Relaxed structures from a DFT study of the Σ39 (752)[-111] symmetric tilt grain boundary in fcc Cu

They can include metastable forms and reference structures, such as a clean host or a free molecule. Learned potentials proposed many of the starting structures, and made any amorphous part.

One form of the boundary (Cu116), relaxed in r2SCAN:
116
Lattice="6.1932 0 0 0 9.1162 0 0 0 24.0826" pbc="T T T"
Cu 4.125 0.17 0.046
Cu 6.187 5.435 0.256
Cu 2.059 1.585 0.49
Cu 4.125 6.841 0.635
Cu 0.007 2.992 0.82
Cu 2.08 8.258 1.11
Cu 4.12 4.369 1.268
Cu 6.184 0.526 1.479
Cu 2.044 5.796 1.708
Cu 4.112 1.93 1.842
Cu 0.009 7.216 1.996
Cu 2.093 3.328 2.335
Cu 4.131 8.565 2.522
Cu 6.18 4.702 2.66
Cu 2.033 0.901 2.957
Cu 4.092 6.136 3.026
Cu 6.187 2.334 3.167
Cu 2.136 7.542 3.633
Cu 4.151 3.668 3.793
Cu 0.007 8.89 3.93
Cu 2.025 5.045 4.127
Cu 4.121 1.231 4.192
Cu 6.172 6.487 4.243
Cu 2.313 2.793 5.346
Cu 2.096 0.23 5.364
Cu 0.091 1.693 5.368
Cu 0.007 4.137 5.36
Cu 4.092 5.56 5.365
Cu 4.233 8.008 5.356
Cu 4.116 1.22 6.537
Cu 6.171 6.474 6.488
Cu 2.024 5.03 6.601
Cu 0.004 8.879 6.794
Cu 4.147 3.656 6.928
Cu 2.136 7.531 7.088
Cu 6.18 2.321 7.569
Cu 4.089 6.123 7.705
Cu 2.027 0.888 7.773
Cu 6.177 4.689 8.069
Cu 4.128 8.553 8.205
Cu 2.089 3.316 8.394
Cu 0.005 7.205 8.733
Cu 4.106 1.917 8.887
Cu 2.039 5.784 9.019
Cu 6.179 0.513 9.251
Cu 4.116 4.356 9.459
Cu 2.076 8.245 9.617
Cu 0.002 2.98 9.911
Cu 4.12 6.829 10.094
Cu 2.053 1.572 10.239
Cu 6.182 5.423 10.473
Cu 4.12 0.157 10.683
Cu 2.067 4.034 10.862
Cu 0.004 7.895 11.101
Cu 4.125 2.614 11.312
Cu 2.063 6.49 11.457
Cu 6.184 1.209 11.67
Cu 4.121 5.07 11.907
Cu 2.068 8.946 12.088
Cu 0.006 3.681 12.297
Cu 4.134 7.531 12.531
Cu 2.068 2.275 12.676
Cu 6.186 6.125 12.861
Cu 4.113 0.858 13.152
Cu 2.073 4.747 13.309
Cu 0.009 8.59 13.52
Cu 4.149 3.32 13.749
Cu 2.081 7.186 13.884
Cu 6.184 1.9 14.038
Cu 4.1 5.788 14.376
Cu 2.062 0.551 14.563
Cu 0.013 4.414 14.701
Cu 4.16 8.215 14.999
Cu 2.101 2.98 15.067
Cu 0.006 6.782 15.208
Cu 4.057 1.574 15.675
Cu 2.042 5.448 15.834
Cu 6.186 0.226 15.972
Cu 4.168 4.072 16.168
Cu 2.072 7.885 16.233
Cu 0.021 2.63 16.284
Cu 1.96 1.108 17.398
Cu 2.102 3.556 17.407
Cu 6.186 4.98 17.401
Cu 3.88 6.323 17.387
Cu 6.102 7.423 17.409
Cu 4.097 8.886 17.406
Cu 0.023 2.643 18.53
Cu 4.169 4.086 18.642
Cu 2.077 7.896 18.578
Cu 6.189 0.237 18.836
Cu 2.046 5.46 18.969
Cu 4.057 1.585 19.13
Cu 0.013 6.795 19.61
Cu 2.104 2.993 19.746
Cu 4.166 8.229 19.814
Cu 0.017 4.428 20.11
Cu 2.065 0.563 20.247
Cu 4.104 5.8 20.435
Cu 6.188 1.911 20.774
Cu 2.088 7.199 20.928
Cu 4.154 3.332 21.06
Cu 0.014 8.603 21.292
Cu 2.077 4.76 21.5
Cu 4.117 0.871 21.659
Cu 6.191 6.137 21.953
Cu 2.073 2.287 22.135
Cu 4.14 7.544 22.281
Cu 0.011 3.693 22.515
Cu 2.074 8.959 22.724
Cu 4.126 5.082 22.903
Cu 6.189 1.222 23.142
Cu 2.068 6.503 23.354
Cu 4.13 2.626 23.498
Cu 0.009 7.907 23.712
Cu 2.072 4.046 23.949

One form of the boundary (Cu118), relaxed in r2SCAN:
118
Lattice="6.1932 0 0 0 9.1162 0 0 0 24.4775" pbc="T T T"
Cu 5.164 2.799 0.217
Cu 1.026 8.069 0.379
Cu 3.095 4.213 0.61
Cu 5.154 0.354 0.783
Cu 1.04 5.626 0.948
Cu 3.113 1.765 1.24
Cu 5.149 6.999 1.418
Cu 1.031 3.16 1.614
Cu 3.074 8.422 1.829
Cu 5.147 4.563 1.985
Cu 1.042 0.732 2.129
Cu 3.124 5.956 2.463
Cu 5.166 2.077 2.671
Cu 1.019 7.335 2.79
Cu 3.069 3.529 3.085
Cu 5.12 8.765 3.163
Cu 1.03 4.968 3.3
Cu 3.165 1.053 3.766
Cu 5.184 6.299 3.934
Cu 1.044 2.406 4.067
Cu 5.156 3.864 4.327
Cu 3.055 7.673 4.257
Cu 1.009 0.001 4.376
Cu 5.266 1.525 5.49
Cu 3.13 2.862 5.497
Cu 1.126 4.327 5.501
Cu 3.344 5.423 5.477
Cu 1.039 6.77 5.493
Cu 5.12 8.194 5.498
Cu 1.007 9.104 6.622
Cu 5.15 3.854 6.668
Cu 3.054 7.659 6.737
Cu 1.04 2.395 6.924
Cu 5.178 6.288 7.053
Cu 3.164 1.043 7.221
Cu 1.021 4.955 7.703
Cu 5.117 8.753 7.834
Cu 3.063 3.516 7.911
Cu 1.015 7.321 8.204
Cu 5.162 2.065 8.323
Cu 3.118 5.944 8.532
Cu 1.037 0.72 8.866
Cu 5.138 4.551 9.011
Cu 3.068 8.41 9.164
Cu 1.024 3.146 9.382
Cu 5.143 6.986 9.576
Cu 3.109 1.752 9.753
Cu 1.033 5.614 10.049
Cu 5.149 0.341 10.212
Cu 3.088 4.2 10.385
Cu 1.02 8.057 10.616
Cu 5.158 2.787 10.779
Cu 3.089 6.656 11.01
Cu 1.041 1.411 11.234
Cu 5.152 5.251 11.422
Cu 3.094 9.11 11.616
Cu 1.034 3.852 11.812
Cu 5.147 7.693 11.999
Cu 3.099 2.448 12.223
Cu 1.029 6.317 12.456
Cu 5.168 1.047 12.617
Cu 3.098 4.903 12.849
Cu 1.039 8.763 13.022
Cu 5.153 3.49 13.187
Cu 3.08 7.351 13.479
Cu 1.045 2.117 13.656
Cu 5.163 5.957 13.853
Cu 3.12 0.694 14.068
Cu 1.047 4.553 14.224
Cu 5.152 8.385 14.367
Cu 3.069 3.16 14.702
Cu 1.028 7.039 14.91
Cu 5.174 1.781 15.029
Cu 3.124 5.587 15.324
Cu 1.073 0.351 15.402
Cu 5.163 4.148 15.538
Cu 3.028 8.063 16.005
Cu 1.01 2.817 16.172
Cu 5.149 6.71 16.306
Cu 3.138 1.443 16.495
Cu 1.037 5.252 16.566
Cu 5.185 9.115 16.615
Cu 1.073 0.922 17.737
Cu 5.155 2.347 17.732
Cu 2.849 3.693 17.716
Cu 5.067 4.789 17.74
Cu 3.063 6.254 17.736
Cu 0.928 7.591 17.728
Cu 5.187 0.012 18.86
Cu 1.043 5.262 18.907
Cu 3.14 1.457 18.975
Cu 5.153 6.721 19.163
Cu 1.015 2.828 19.292
Cu 3.029 8.073 19.46
Cu 5.172 4.162 19.942
Cu 1.076 0.364 20.072
Cu 3.131 5.6 20.15
Cu 5.179 1.795 20.443
Cu 1.032 7.051 20.562
Cu 3.075 3.173 20.771
Cu 5.156 8.396 21.105
Cu 1.055 4.566 21.249
Cu 3.125 0.706 21.402
Cu 5.169 5.97 21.621
Cu 1.05 2.13 21.815
Cu 3.085 7.364 21.992
Cu 5.16 3.502 22.288
Cu 1.044 8.775 22.45
Cu 3.105 4.916 22.624
Cu 5.173 1.059 22.854
Cu 1.035 6.329 23.018
Cu 3.105 2.46 23.249
Cu 5.152 7.705 23.473
Cu 1.041 3.865 23.661
Cu 3.099 0.006 23.855
Cu 5.159 5.264 24.051
Cu 1.046 1.424 24.238
Cu 3.094 6.668 24.462

One form of the boundary (Cu118), relaxed in r2SCAN:
118
Lattice="6.1932 0 0 0 9.1162 0 0 0 24.4318" pbc="T T T"
Cu 4.21 0.179 0.038
Cu 0.042 5.438 0.197
Cu 2.158 1.596 0.427
Cu 4.157 6.843 0.607
Cu 0.089 2.996 0.806
Cu 2.128 8.277 0.965
Cu 4.18 4.39 1.237
Cu 0.093 0.544 1.461
Cu 2.087 5.774 1.622
Cu 4.219 1.944 1.833
Cu 0.028 7.206 1.945
Cu 2.16 3.325 2.245
Cu 4.21 8.594 2.473
Cu 0.026 4.712 2.623
Cu 2.141 0.949 2.934
Cu 4.114 6.152 3.051
Cu 0.105 2.351 3.216
Cu 2.115 7.618 3.282
Cu 4.212 3.65 3.729
Cu 0.094 8.911 3.887
Cu 2.064 4.928 4.065
Cu 4.217 1.224 4.211
Cu 0.043 6.474 4.248
Cu 4.374 7.989 5.246
Cu 2.375 2.721 5.253
Cu 2.16 0.179 5.397
Cu 0.154 1.636 5.438
Cu 0.029 4.074 5.359
Cu 4.166 5.443 5.398
Cu 2.193 6.867 5.452
Cu 4.124 1.18 6.581
Cu 6.156 6.443 6.557
Cu 1.984 4.851 6.703
Cu 6.153 8.864 6.894
Cu 4.102 3.608 7.027
Cu 6.149 2.32 7.636
Cu 1.963 7.62 7.583
Cu 3.982 6.138 7.73
Cu 2.009 0.941 7.847
Cu 6.1 4.683 8.163
Cu 4.071 8.577 8.342
Cu 2.028 3.304 8.564
Cu 6.07 7.174 8.861
Cu 4.072 1.918 8.967
Cu 1.954 5.747 9.17
Cu 6.15 0.509 9.342
Cu 4.054 4.368 9.545
Cu 1.988 8.259 9.87
Cu 6.145 2.974 10.008
Cu 4.015 6.817 10.191
Cu 2.016 1.572 10.375
Cu 6.102 5.413 10.604
Cu 4.071 0.159 10.781
Cu 2.009 4.023 11.003
Cu 6.101 7.88 11.243
Cu 4.083 2.624 11.398
Cu 1.972 6.466 11.619
Cu 6.144 1.207 11.78
Cu 4.055 5.071 12.008
Cu 1.984 8.937 12.254
Cu 6.151 3.678 12.413
Cu 4.035 7.52 12.643
Cu 2.036 2.274 12.823
Cu 6.104 6.12 13.022
Cu 4.066 0.839 13.181
Cu 2.013 4.726 13.452
Cu 6.1 8.572 13.677
Cu 4.106 3.342 13.838
Cu 1.975 7.172 14.049
Cu 6.165 1.911 14.161
Cu 4.033 5.791 14.461
Cu 1.984 0.523 14.689
Cu 6.167 4.404 14.839
Cu 4.053 8.167 15.15
Cu 2.079 2.964 15.267
Cu 6.088 6.765 15.432
Cu 4.078 1.498 15.498
Cu 1.981 5.466 15.945
Cu 6.1 0.206 16.103
Cu 4.129 4.188 16.281
Cu 1.976 7.893 16.427
Cu 6.15 2.642 16.464
Cu 1.819 1.127 17.462
Cu 3.818 6.395 17.469
Cu 2.027 3.673 17.614
Cu 6.164 5.042 17.575
Cu 4.034 8.938 17.613
Cu 4.001 2.249 17.668
Cu 6.04 7.481 17.654
Cu 0.037 2.673 18.773
Cu 2.069 7.936 18.797
Cu 4.209 4.266 18.919
Cu 0.04 0.252 19.11
Cu 2.091 5.508 19.243
Cu 4.23 1.496 19.799
Cu 2.211 2.978 19.946
Cu 0.044 6.796 19.852
Cu 4.185 8.175 20.063
Cu 0.094 4.433 20.379
Cu 2.123 0.539 20.558
Cu 4.165 5.812 20.78
Cu 0.123 1.942 21.077
Cu 2.121 7.198 21.183
Cu 4.239 3.369 21.386
Cu 0.043 8.607 21.558
Cu 2.14 4.749 21.761
Cu 4.205 0.857 22.086
Cu 0.049 6.142 22.224
Cu 2.178 2.299 22.407
Cu 4.177 7.544 22.591
Cu 0.091 3.704 22.82
Cu 2.122 8.957 22.996
Cu 4.184 5.093 23.219
Cu 0.092 1.236 23.458
Cu 2.11 6.492 23.614
Cu 4.221 2.65 23.835
Cu 0.049 7.909 23.996
Cu 2.138 4.045 24.224

One form of the boundary (Cu238), relaxed in r2SCAN:
238
Lattice="12.3864 0 0 0 9.1162 0 0 0 24.6578" pbc="T T T"
Cu 3.088 7.521 0.073
Cu 9.311 7.56 0.131
Cu 5.157 3.678 0.227
Cu 11.363 3.717 0.292
Cu 1.03 8.923 0.568
Cu 7.235 8.96 0.566
Cu 3.095 5.044 0.715
Cu 9.314 5.107 0.791
Cu 5.137 1.213 0.89
Cu 11.338 1.211 0.957
Cu 1.022 6.465 1.141
Cu 7.236 6.514 1.169
Cu 3.059 2.61 1.268
Cu 9.274 2.648 1.287
Cu 5.167 7.909 1.408
Cu 11.391 7.876 1.565
Cu 1.057 4.012 1.791
Cu 7.255 4.029 1.789
Cu 3.076 0.121 1.965
Cu 9.294 0.163 1.957
Cu 5.172 5.393 2.076
Cu 11.35 5.496 2.265
Cu 0.961 1.564 2.403
Cu 7.193 1.611 2.379
Cu 3.074 6.818 2.443
Cu 9.327 6.911 2.542
Cu 5.147 3.021 2.559
Cu 11.346 3.063 2.612
Cu 1.074 8.161 3.097
Cu 7.301 8.261 3.061
Cu 3.143 4.35 3.229
Cu 9.31 4.346 3.233
Cu 5.165 0.475 3.338
Cu 11.328 0.317 3.432
Cu 7.243 5.77 3.548
Cu 3.082 1.915 3.596
Cu 9.306 1.912 3.605
Cu 1.022 5.727 3.559
Cu 5.169 7.183 3.643
Cu 1.092 0.855 4.763
Cu 7.243 0.959 4.763
Cu 11.507 2.29 4.763
Cu 5.234 2.411 4.763
Cu 1.296 3.444 4.763
Cu 7.464 3.489 4.763
Cu 11.41 4.728 4.763
Cu 5.212 4.851 4.763
Cu 9.393 6.202 4.763
Cu 3.105 6.259 4.763
Cu 11.655 7.275 4.763
Cu 3.232 8.692 4.763
Cu 9.306 8.658 4.763
Cu 3.082 1.915 5.931
Cu 9.306 1.912 5.922
Cu 5.169 7.183 5.884
Cu 1.022 5.727 5.967
Cu 7.243 5.77 5.979
Cu 11.328 0.317 6.094
Cu 5.165 0.475 6.189
Cu 3.143 4.35 6.298
Cu 9.31 4.346 6.294
Cu 1.074 8.161 6.429
Cu 7.301 8.261 6.466
Cu 11.346 3.063 6.915
Cu 5.147 3.021 6.968
Cu 9.327 6.911 6.985
Cu 0.961 1.564 7.123
Cu 7.193 1.611 7.148
Cu 3.074 6.818 7.084
Cu 11.35 5.496 7.262
Cu 5.172 5.393 7.451
Cu 3.076 0.121 7.562
Cu 9.294 0.163 7.569
Cu 1.057 4.012 7.736
Cu 7.255 4.029 7.737
Cu 11.391 7.876 7.962
Cu 5.167 7.909 8.119
Cu 9.274 2.648 8.24
Cu 3.059 2.61 8.259
Cu 1.022 6.465 8.386
Cu 7.236 6.514 8.358
Cu 5.137 1.213 8.637
Cu 11.338 1.211 8.569
Cu 9.314 5.107 8.736
Cu 3.095 5.044 8.811
Cu 1.03 8.923 8.958
Cu 7.235 8.96 8.96
Cu 11.363 3.717 9.235
Cu 5.157 3.678 9.3
Cu 9.311 7.56 9.395
Cu 3.088 7.521 9.454
Cu 1.006 2.263 9.598
Cu 7.21 2.288 9.589
Cu 11.367 6.148 9.789
Cu 5.165 6.124 9.855
Cu 3.076 0.85 10.026
Cu 9.29 0.886 9.999
Cu 1.035 4.715 10.206
Cu 7.239 4.747 10.164
Cu 11.366 8.6 10.421
Cu 5.16 8.589 10.477
Cu 9.291 3.361 10.62
Cu 3.077 3.308 10.672
Cu 1.035 7.182 10.832
Cu 7.24 7.207 10.786
Cu 11.352 1.934 11.024
Cu 5.146 1.909 11.069
Cu 3.096 5.755 11.236
Cu 9.309 5.808 11.183
Cu 1.021 0.516 11.435
Cu 7.227 0.527 11.379
Cu 11.352 4.401 11.649
Cu 5.147 4.37 11.692
Cu 9.31 8.266 11.829
Cu 3.096 8.23 11.857
Cu 7.222 2.992 12.001
Cu 1.02 2.968 12.067
Cu 5.176 6.829 12.267
Cu 11.381 6.854 12.258
Cu 9.298 1.595 12.402
Cu 3.075 1.557 12.46
Cu 1.023 5.399 12.621
Cu 7.23 5.438 12.556
Cu 5.151 0.157 12.895
Cu 11.356 0.193 12.897
Cu 9.291 4.072 13.044
Cu 3.073 4.009 13.12
Cu 7.25 7.904 13.219
Cu 1.049 7.905 13.286
Cu 5.15 2.603 13.498
Cu 11.364 2.651 13.47
Cu 3.113 6.468 13.616
Cu 9.328 6.506 13.597
Cu 7.22 1.207 13.737
Cu 0.995 1.241 13.894
Cu 5.131 5.087 14.118
Cu 11.33 5.104 14.12
Cu 3.092 8.953 14.286
Cu 9.311 8.995 14.294
Cu 7.215 3.723 14.405
Cu 1.036 3.62 14.594
Cu 5.193 7.505 14.708
Cu 11.425 7.552 14.732
Cu 9.312 2.298 14.772
Cu 3.06 2.205 14.871
Cu 1.04 6.053 14.941
Cu 7.24 6.095 14.888
Cu 5.086 0.856 15.39
Cu 11.312 0.955 15.426
Cu 3.076 4.77 15.562
Cu 9.243 4.766 15.558
Cu 7.221 8.641 15.667
Cu 1.058 8.799 15.761
Cu 5.143 3.346 15.877
Cu 11.364 3.389 15.888
Cu 3.08 7.204 15.934
Cu 9.305 7.201 15.925
Cu 7.217 1.933 15.972
Cu 9.154 0.424 17.092
Cu 3.08 0.458 17.092
Cu 0.731 1.841 17.092
Cu 2.993 2.914 17.092
Cu 9.282 2.857 17.092
Cu 7.174 4.266 17.092
Cu 0.977 4.388 17.092
Cu 4.922 5.627 17.092
Cu 11.091 5.672 17.092
Cu 7.152 6.706 17.092
Cu 0.879 6.826 17.092
Cu 5.143 8.158 17.092
Cu 11.294 8.261 17.092
Cu 7.217 1.933 18.213
Cu 5.143 3.346 18.307
Cu 11.364 3.389 18.296
Cu 3.08 7.204 18.251
Cu 9.305 7.201 18.26
Cu 1.058 8.799 18.423
Cu 7.221 8.641 18.518
Cu 3.076 4.77 18.623
Cu 9.243 4.766 18.627
Cu 5.086 0.856 18.794
Cu 11.312 0.955 18.758
Cu 1.04 6.053 19.244
Cu 3.06 2.205 19.314
Cu 7.24 6.095 19.297
Cu 9.312 2.298 19.413
Cu 5.193 7.505 19.477
Cu 11.425 7.552 19.452
Cu 1.036 3.62 19.591
Cu 7.215 3.723 19.779
Cu 3.092 8.953 19.898
Cu 9.311 8.995 19.891
Cu 5.131 5.087 20.066
Cu 11.33 5.104 20.065
Cu 0.995 1.241 20.291
Cu 7.22 1.207 20.448
Cu 3.113 6.468 20.569
Cu 9.328 6.506 20.588
Cu 5.15 2.603 20.687
Cu 11.364 2.651 20.715
Cu 1.049 7.905 20.898
Cu 7.25 7.904 20.966
Cu 3.073 4.009 21.065
Cu 9.291 4.072 21.14
Cu 5.151 0.157 21.289
Cu 11.356 0.193 21.287
Cu 1.023 5.399 21.564
Cu 7.23 5.438 21.629
Cu 3.075 1.557 21.724
Cu 9.298 1.595 21.783
Cu 5.176 6.829 21.918
Cu 11.381 6.854 21.927
Cu 1.02 2.968 22.118
Cu 7.222 2.992 22.184
Cu 3.096 8.23 22.328
Cu 9.31 8.266 22.355
Cu 5.147 4.37 22.493
Cu 11.352 4.401 22.535
Cu 1.021 0.516 22.75
Cu 7.227 0.527 22.805
Cu 3.096 5.755 22.948
Cu 9.309 5.808 23.001
Cu 5.146 1.909 23.115
Cu 11.352 1.934 23.161
Cu 1.035 7.182 23.353
Cu 7.24 7.207 23.398
Cu 3.077 3.308 23.512
Cu 9.291 3.361 23.565
Cu 5.16 8.589 23.708
Cu 11.366 8.6 23.764
Cu 1.035 4.715 23.978
Cu 7.239 4.747 24.021
Cu 3.076 0.85 24.158
Cu 9.29 0.886 24.186
Cu 5.165 6.124 24.33
Cu 11.367 6.148 24.396
Cu 1.006 2.263 24.587
Cu 7.21 2.288 24.596

One form of the boundary (Cu236), relaxed in r2SCAN:
236
Lattice="6.1932 9.1162 0 -6.1932 9.1162 0 0 0 24.4246" pbc="T T T"
Cu -1.123 14.734 0.078
Cu 0.94 1.723 0.189
Cu 0.942 10.894 0.216
Cu -3.188 6.97 0.442
Cu 2.99 7.049 0.354
Cu -1.132 3.15 0.558
Cu -1.112 12.25 0.73
Cu -5.251 8.382 0.85
Cu 0.935 8.415 0.82
Cu 3.001 4.543 1.018
Cu 2.999 13.666 1.038
Cu -1.124 9.794 1.243
Cu 5.061 9.834 1.197
Cu 0.924 5.961 1.319
Cu 0.943 15.067 1.495
Cu 3.004 11.251 1.622
Cu -3.174 11.174 1.671
Cu -1.128 7.314 1.844
Cu -1.124 16.502 1.843
Cu 0.929 3.478 1.965
Cu 0.94 12.627 2.134
Cu 2.993 8.813 2.239
Cu -3.197 8.699 2.266
Cu -1.15 4.883 2.381
Cu -1.135 14.029 2.495
Cu -5.25 10.145 2.574
Cu 0.943 10.208 2.619
Cu 2.996 6.367 2.702
Cu -3.193 6.275 2.933
Cu -1.133 2.444 3.028
Cu 0.943 7.71 3.245
Cu -1.102 11.558 3.179
Cu 0.938 16.794 3.308
Cu -3.214 12.933 3.444
Cu 2.985 12.974 3.515
Cu -1.139 9.068 3.631
Cu 5.043 9.146 3.622
Cu 0.907 5.259 3.681
Cu 0.941 14.354 3.95
Cu -3.154 10.424 4.059
Cu 3.011 10.575 4.099
Cu -1.139 6.587 4.304
Cu -1.109 15.8 4.261
Cu 0.941 2.739 4.391
Cu 2.987 8.191 4.74
Cu 0.913 12.016 4.706
Cu -1.119 4.178 4.801
Cu -3.228 8.023 4.774
Cu -5.252 9.511 4.914
Cu 0.929 9.556 4.928
Cu -1.202 13.41 4.905
Cu 2.968 5.757 4.967
Cu -3.13 5.514 5.47
Cu -1.078 1.706 5.582
Cu -1.088 10.762 5.617
Cu 0.955 6.932 5.662
Cu 0.962 15.904 5.817
Cu -3.169 12.004 5.856
Cu 1.034 4.514 5.967
Cu -1.076 8.354 5.969
Cu 5.144 8.381 5.967
Cu 3.053 12.211 5.951
Cu 3.294 4.905 7.038
Cu -0.993 3.612 7.131
Cu -3.023 7.328 7.135
Cu 3.179 7.359 7.127
Cu -5.012 8.814 7.067
Cu 1.191 8.807 7.085
Cu -0.846 12.652 7.093
Cu 1.057 2.15 7.166
Cu -0.869 6.043 7.207
Cu 1.132 11.223 7.163
Cu 3.388 9.928 7.314
Cu 1.375 13.792 7.336
Cu -2.834 9.865 7.355
Cu -0.841 15.19 7.371
Cu 1.124 4.545 8.26
Cu -0.942 8.379 8.304
Cu 5.252 8.449 8.306
Cu -3.037 12.121 8.427
Cu 3.152 12.245 8.369
Cu 1.137 16.038 8.536
Cu 1.11 6.96 8.606
Cu -0.926 1.758 8.745
Cu -0.917 10.815 8.687
Cu -2.951 5.562 8.845
Cu 3.175 5.711 9.19
Cu -5.049 9.528 9.27
Cu 1.132 9.549 9.286
Cu -0.967 13.4 9.335
Cu -0.963 4.208 9.476
Cu -3.029 8.049 9.527
Cu 3.159 8.157 9.555
Cu 1.091 11.994 9.644
Cu 1.114 2.77 9.871
Cu -0.948 6.614 9.985
Cu -0.933 15.809 9.989
Cu -2.968 10.455 10.166
Cu 3.198 10.562 10.175
Cu 1.139 14.368 10.301
Cu 1.109 5.277 10.562
Cu -0.938 9.101 10.639
Cu 5.244 9.161 10.646
Cu -3.015 12.959 10.816
Cu 3.172 12.984 10.787
Cu -5.069 7.707 10.965
Cu 1.123 7.73 11.029
Cu -0.926 11.577 11.111
Cu -0.948 2.465 11.252
Cu -3.007 6.293 11.356
Cu 3.182 6.37 11.502
Cu 1.131 10.22 11.636
Cu -5.06 10.157 11.655
Cu -0.94 14.045 11.757
Cu -0.952 4.906 11.894
Cu -3.002 8.726 12.001
Cu 3.181 8.819 12.032
Cu 1.128 12.648 12.15
Cu 1.123 3.498 12.291
Cu -0.942 7.338 12.429
Cu -0.94 16.509 12.402
Cu -2.99 11.183 12.566
Cu 3.188 11.263 12.654
Cu 1.132 15.083 12.771
Cu 1.112 5.983 12.943
Cu -0.935 9.817 13.032
Cu 5.251 9.85 13.062
Cu -2.999 4.566 13.25
Cu -3.001 13.689 13.23
Cu -5.061 8.398 13.41
Cu 1.124 8.438 13.456
Cu -0.924 12.271 13.532
Cu -0.943 3.166 13.708
Cu -3.004 6.982 13.834
Cu 3.174 7.058 13.883
Cu 1.124 1.73 14.055
Cu 1.128 10.919 14.056
Cu -0.929 14.754 14.178
Cu -0.94 5.605 14.346
Cu -2.993 9.419 14.451
Cu 3.197 9.533 14.478
Cu 1.15 13.35 14.593
Cu 1.135 4.203 14.708
Cu -0.943 8.024 14.831
Cu 5.25 8.087 14.787
Cu -2.996 11.865 14.914
Cu 3.193 11.957 15.145
Cu 1.133 15.788 15.24
Cu 1.102 6.675 15.391
Cu -0.938 1.438 15.521
Cu -0.943 10.522 15.457
Cu -2.985 5.258 15.728
Cu 3.214 5.299 15.657
Cu -5.043 9.087 15.835
Cu 1.139 9.165 15.844
Cu -0.907 12.973 15.894
Cu -0.941 3.878 16.162
Cu -3.011 7.658 16.312
Cu 3.154 7.808 16.272
Cu 1.109 2.432 16.474
Cu 1.139 11.646 16.517
Cu -0.941 15.493 16.603
Cu -0.913 6.216 16.918
Cu -2.987 10.041 16.953
Cu 3.228 10.209 16.987
Cu 1.119 14.054 17.013
Cu 1.202 4.822 17.118
Cu -0.929 8.676 17.14
Cu 5.252 8.721 17.127
Cu -2.968 12.475 17.18
Cu 3.13 12.719 17.682
Cu 1.088 7.47 17.829
Cu 1.078 16.526 17.795
Cu -0.955 11.301 17.875
Cu -0.962 2.328 18.029
Cu 3.169 6.228 18.068
Cu -3.053 6.022 18.163
Cu -5.144 9.852 18.18
Cu 1.076 9.878 18.182
Cu -1.034 13.718 18.179
Cu -3.294 13.327 19.25
Cu 0.846 5.58 19.305
Cu -1.191 9.425 19.298
Cu 5.012 9.419 19.279
Cu -3.179 10.874 19.339
Cu 3.023 10.904 19.348
Cu 0.993 14.621 19.343
Cu -1.132 7.009 19.375
Cu 0.869 12.19 19.419
Cu -1.057 16.082 19.379
Cu -1.375 4.44 19.549
Cu -3.388 8.304 19.527
Cu 0.841 3.043 19.583
Cu 2.834 8.368 19.567
Cu -5.252 9.783 20.519
Cu 0.942 9.853 20.517
Cu -1.124 13.687 20.472
Cu -3.152 5.987 20.581
Cu 3.037 6.111 20.639
Cu -1.137 2.195 20.748
Cu -1.11 11.273 20.819
Cu 0.917 7.417 20.899
Cu 0.926 16.474 20.957
Cu 2.951 12.671 21.057
Cu -3.175 12.521 21.403
Cu 0.967 4.832 21.547
Cu -1.132 8.683 21.499
Cu 5.049 8.704 21.482
Cu 3.029 10.183 21.739
Cu 0.963 14.024 21.688
Cu -3.159 10.075 21.767
Cu -1.091 6.238 21.856
Cu -1.114 15.462 22.083
Cu 0.933 2.423 22.202
Cu 0.948 11.619 22.197
Cu -3.198 7.67 22.388
Cu 2.968 7.778 22.379
Cu -1.139 3.864 22.514
Cu -1.109 12.955 22.774
Cu -5.244 9.071 22.858
Cu 0.938 9.131 22.852
Cu -3.172 5.249 22.999
Cu 3.015 5.273 23.029
Cu -1.123 10.503 23.241
Cu 5.069 10.525 23.177
Cu 0.926 6.655 23.323
Cu 0.948 15.768 23.464
Cu 3.007 11.94 23.568
Cu -3.182 11.862 23.714
Cu -1.131 8.013 23.848
Cu 5.06 8.075 23.868
Cu 0.94 4.187 23.969
Cu 0.952 13.326 24.107
Cu -3.181 9.413 24.244
Cu 3.002 9.506 24.213
Cu -1.128 5.585 24.362
